Relaxed surfaces of LaLuB2O6 (P-1)

Miller indices refer to the conventional cell with roughly a = 6.4 Å, b = 7.7 Å, c = 9.9 Å, alpha = 89.3°, beta = 88.9°, gamma = 69.8°. A slab's termination, or an adsorbate's site, needn't be the most stable one. Unless it was free, the lattice is the bulk crystal's, which may come from another functional.

A (100) slab (16 B, 8 La, 8 Lu and 48 O atoms), relaxed in r2SCAN with the first 36 atoms held:
80
Lattice="7.7283 0 0 0.1201 9.9025 0 0 0 26.2155" pbc="T T F"
O 1.696 7.438 10.815
O 0.501 1.483 11.134
O 1.26 5.124 11.079
La 3.972 3.949 11.444
B 1.994 6.241 11.412
B 6.072 6.25 11.491
La 4.217 8.481 11.506
B 5.551 1.201 11.709
B 1.769 1.363 11.69
Lu 0.365 9.01 11.743
O 2.323 0.121 11.755
Lu 7.706 3.612 12.004
O 6.627 7.363 12.074
O 3.108 6.153 12.207
O 6.002 0.054 12.337
O 2.262 2.476 12.311
O 6.074 5.116 12.273
O 5.734 2.385 12.401
O 0.998 7.816 13.815
O 0.609 0.245 13.878
O 0.657 5.085 13.942
O 4.469 7.726 13.904
O 3.623 4.048 14.008
O 0.105 2.838 14.142
Lu 6.754 6.59 14.211
O 4.288 0.177 14.46
Lu 6.366 1.191 14.473
B 4.962 8.838 14.526
B 1.181 9 14.507
La 2.515 1.72 14.709
B 0.659 3.951 14.725
B 4.737 3.961 14.803
La 2.759 6.253 14.771
O 5.472 5.077 15.136
O 6.23 8.718 15.081
O 5.035 2.763 15.4
O 2.492 7.489 7.809
O 6.225 0.116 7.856
O 2.311 0.082 7.969
O 1.32 3.904 8.034
O 5.769 2.661 8.11
O 6.165 5.037 8.088
O 6.555 7.618 8.053
B 2.882 8.723 8.253
Lu 4.638 6.536 8.394
B 6.794 8.89 8.495
Lu 4.34 1.071 8.558
La 0.319 1.568 8.691
B 2.499 3.812 8.721
B 6.208 3.815 8.701
La 0.65 6.13 8.756
O 3.25 4.936 9.026
O 4.059 8.69 9.067
O 2.874 2.605 9.275
O 7.582 9.111 9.614
O 6.851 3.671 9.927
O 5.256 6.381 10.419
O 4.821 1.095 10.588
O 1.911 9.106 15.627
O 1.476 3.82 15.797
O 7.609 6.53 16.288
O 6.878 1.09 16.601
O 3.857 7.596 16.94
O 2.672 1.512 17.148
O 3.481 5.265 17.19
La 6.081 4.071 17.46
B 0.524 6.387 17.514
B 4.232 6.389 17.495
La 6.412 8.633 17.524
B 7.665 1.311 17.721
Lu 2.391 9.13 17.657
Lu 2.093 3.666 17.822
B 3.849 1.479 17.963
O 0.566 5.164 18.128
O 0.962 7.54 18.105
O 4.3 0.217 18.247
O 0.176 2.583 18.163
O 5.411 6.297 18.182
O 0.386 0.183 18.359
O 4.239 2.712 18.407

A (100) slab (16 B, 8 La, 8 Lu and 48 O atoms), relaxed in r2SCAN with the first 38 atoms held:
80
Lattice="7.7283 0 0 0.1201 9.9025 0 0 0 27.1957" pbc="T T F"
O 0.609 0.245 11.371
O 0.657 5.085 11.435
O 4.469 7.726 11.397
O 3.623 4.048 11.501
O 0.105 2.838 11.634
Lu 6.754 6.59 11.704
O 4.288 0.177 11.953
Lu 6.366 1.191 11.965
B 4.962 8.838 12.018
B 1.181 9 12
La 2.515 1.72 12.202
B 0.659 3.951 12.217
B 4.737 3.961 12.296
La 2.759 6.253 12.264
O 5.472 5.077 12.629
O 6.23 8.718 12.574
O 5.035 2.763 12.893
O 1.878 9.096 13.151
O 1.347 3.833 13.381
O 7.588 6.467 13.815
O 7.057 1.204 14.044
O 3.9 7.537 14.302
O 2.704 1.583 14.622
O 3.463 5.224 14.566
La 6.176 4.048 14.931
B 4.198 6.34 14.9
B 0.547 6.35 14.978
La 6.42 8.58 14.994
O 4.526 0.221 15.242
B 0.026 1.3 15.196
B 3.973 1.462 15.177
Lu 2.569 9.11 15.23
Lu 2.181 3.711 15.492
O 1.102 7.463 15.561
O 5.312 6.252 15.695
O 0.477 0.153 15.825
O 4.466 2.575 15.798
O 0.55 5.216 15.76
O 5.038 6.212 7.955
O 4.669 1.794 8.069
O 1.497 7.31 8.412
O 0.504 1.335 8.599
O 1.525 4.828 8.554
B 1.906 6.103 8.911
B 6.012 6.087 8.884
B 5.456 1.285 9.033
La 3.992 3.875 8.995
La 4.07 8.186 8.965
B 1.754 1.2 9.134
O 5.943 9.844 9.215
O 2.421 9.851 9.2
Lu 0.324 8.93 9.303
O 6.263 4.849 9.444
Lu 0.15 3.394 9.507
O 6.538 7.207 9.536
O 2.275 2.302 9.804
O 2.973 6.172 9.833
O 5.883 2.188 10.031
O 0.936 7.828 11.316
O 0.271 2.473 15.88
O 3.052 8.113 17.164
O 5.962 4.128 17.363
O 6.66 7.999 17.392
O 2.397 3.094 17.66
Lu 1.056 6.907 17.689
O 2.672 5.452 17.752
Lu 0.882 1.371 17.893
O 2.992 0.457 17.981
O 6.514 0.45 17.996
B 7.181 9.101 18.061
La 4.864 2.114 18.231
La 4.943 6.426 18.201
B 3.479 9.016 18.162
B 2.923 4.214 18.311
B 7.029 4.198 18.284
O 7.41 5.473 18.641
O 0.703 8.966 18.597
O 7.438 2.991 18.784
O 4.266 8.507 19.127
O 3.897 4.088 19.241

A (01-1) slab (16 B, 8 La, 8 Lu and 48 O atoms), relaxed in r2SCAN with the first 38 atoms held:
80
Lattice="6.3876 0 0 -2.862 12.3071 0 0 0 26.252" pbc="T T F"
O 5.611 1.396 10.867
O 3.207 4.7 10.893
O 0.209 10.556 11.08
B -0.06 2.473 11.338
Lu -1.037 5.756 11.53
O 1.153 5.814 11.488
La -2.117 11.777 11.533
O 1.268 2.438 11.616
B 2.476 5.6 11.649
O -0.815 3.547 11.741
B -1.548 8.424 11.715
Lu 3.535 2.532 11.754
B 0.854 11.48 11.862
O 3.132 0.403 12.065
La 1.744 8.467 12.174
O 4.069 9.454 12.175
O 3.204 6.404 12.508
O 1.983 11.102 12.543
O -0.591 7.934 12.596
O 0.292 0.587 13.709
O 2.866 3.755 13.656
O -0.929 5.285 13.744
O 4.593 2.235 14.077
La 0.531 3.223 14.078
O -0.857 11.286 14.187
B 1.421 0.21 14.39
B 3.823 3.265 14.537
O 3.09 8.142 14.511
Lu -1.26 9.157 14.498
B -0.201 6.089 14.603
O 1.007 9.251 14.636
Lu 3.311 5.933 14.722
La 1.53 12.219 14.719
O 1.122 5.876 14.764
B 2.334 9.216 14.914
O 2.066 1.133 15.172
O -0.932 6.989 15.359
O 3.052 10.293 15.385
O 2.75 9.591 7.887
O 3.884 4.847 7.979
O 0.091 8.173 8.001
O 3.393 0.143 8.347
O -0.602 3.316 8.293
La 4.199 7.539 8.331
O 1.897 6.585 8.364
B 5.084 4.493 8.515
B 1.115 7.635 8.741
B 3.482 10.395 8.717
O 1.201 1.159 8.78
Lu 5.359 1.223 8.781
B 2.55 1.132 8.854
O -1.577 10.193 8.944
Lu 0.619 10.245 8.916
La 1.732 4.327 8.972
O -0.649 5.426 9.328
O 3.263 2.191 9.48
O 2.773 11.346 9.47
O 1.444 8.339 9.901
O -1.788 7.708 10.587
O 4.063 3.981 15.665
O 0.831 3.35 16.351
O 5.889 0.343 16.782
O -0.988 9.499 16.772
O 2.924 6.263 16.924
Lu 1.656 1.444 17.336
O 3.852 1.496 17.308
La 0.543 7.362 17.28
B -0.275 10.558 17.398
B 5.18 1.294 17.535
B 1.16 4.054 17.511
O 1.074 10.53 17.472
Lu 3.304 10.467 17.471
B 3.578 7.196 17.737
La 4.463 4.15 17.921
O 0.378 5.104 17.888
O -1.118 11.546 17.905
O 2.877 8.373 17.959
O 2.183 3.516 18.251
O 4.779 6.842 18.273
O -0.475 2.098 18.365

A (011) slab (16 B, 8 La, 8 Lu and 48 O atoms), relaxed in r2SCAN with the first 36 atoms held:
80
Lattice="6.3876 0 0 2.4705 12.241 0 0 0 26.6004" pbc="T T F"
O 0.488 1.103 11.235
O 2.262 2.663 11.156
O 6.066 5.977 11.194
O 4.015 4.827 11.45
Lu 1.825 4.85 11.517
O 1.93 8.873 11.496
La 3.411 10.933 11.645
B 5.338 4.916 11.702
B 1.617 1.639 11.801
B 6.382 11.157 12.027
B 2.661 7.88 12.126
La 4.588 1.863 12.183
O 6.069 3.923 12.332
Lu 6.173 7.946 12.311
O 3.984 7.969 12.378
O 1.933 6.819 12.634
O 7.511 11.693 12.593
O 5.737 10.133 12.672
O 2.2 1.075 12.913
O 2.047 4.385 13.687
O 5.728 6.273 14.066
O 3.21 10.845 14.053
O 6.109 1.918 14.221
O 6.917 8.267 14.476
B 2.802 3.677 14.589
O 4.13 3.931 14.707
Lu 6.397 4.091 14.659
La 3.393 6.515 14.701
B 6.685 6.966 14.798
B 3.981 10.096 14.897
Lu 1.798 0.729 15.036
O 4.065 0.889 14.988
La 7.272 10.546 14.994
B 5.392 1.144 15.106
O 3.748 8.794 15.22
O 2.085 2.903 15.474
O 5.773 0.271 7.95
O 6.94 6.739 8.243
O 3.034 1.889 8.311
O 5.993 9.866 8.336
O 4.261 3.992 8.49
B 2.625 11.685 8.717
O 3.884 8.625 8.847
Lu 6.209 12.02 8.845
B 4.004 2.716 8.86
O 3.95 11.933 8.931
La 0.759 2.178 8.979
B 1.269 5.87 9.006
B 5.174 9.048 9.076
La 4.681 6.133 9.197
O 0.967 4.558 9.267
Lu 7.94 8.635 9.25
O 8.341 10.777 9.538
O 4.807 2.081 9.824
O 2.295 6.442 9.779
O 5.857 8.438 10.157
O 5.813 11.746 10.931
O 7.458 6.212 15.625
O 4.936 10.764 15.651
O 6.15 0.361 15.954
O 6.026 3.795 16.772
O 4.847 6.904 16.916
O 3.101 5.33 17.091
O 2.074 10.16 17.125
O 2.096 0.882 17.384
Lu 4.375 9.082 17.388
La 3.534 3.004 17.566
B 4.253 5.876 17.642
O 6.572 8.766 17.717
B 7.914 9.009 17.714
B 6.574 3.151 17.889
La 7.135 6.062 17.938
Lu 8.735 12.231 18.041
B 5.227 12.064 18.057
O 2.447 8.082 18.151
O 6.569 12.109 18.23
O 5.843 2.097 18.382
O 1.331 3.67 18.435
O 4.342 11.068 18.485
O 4.876 5.336 18.71
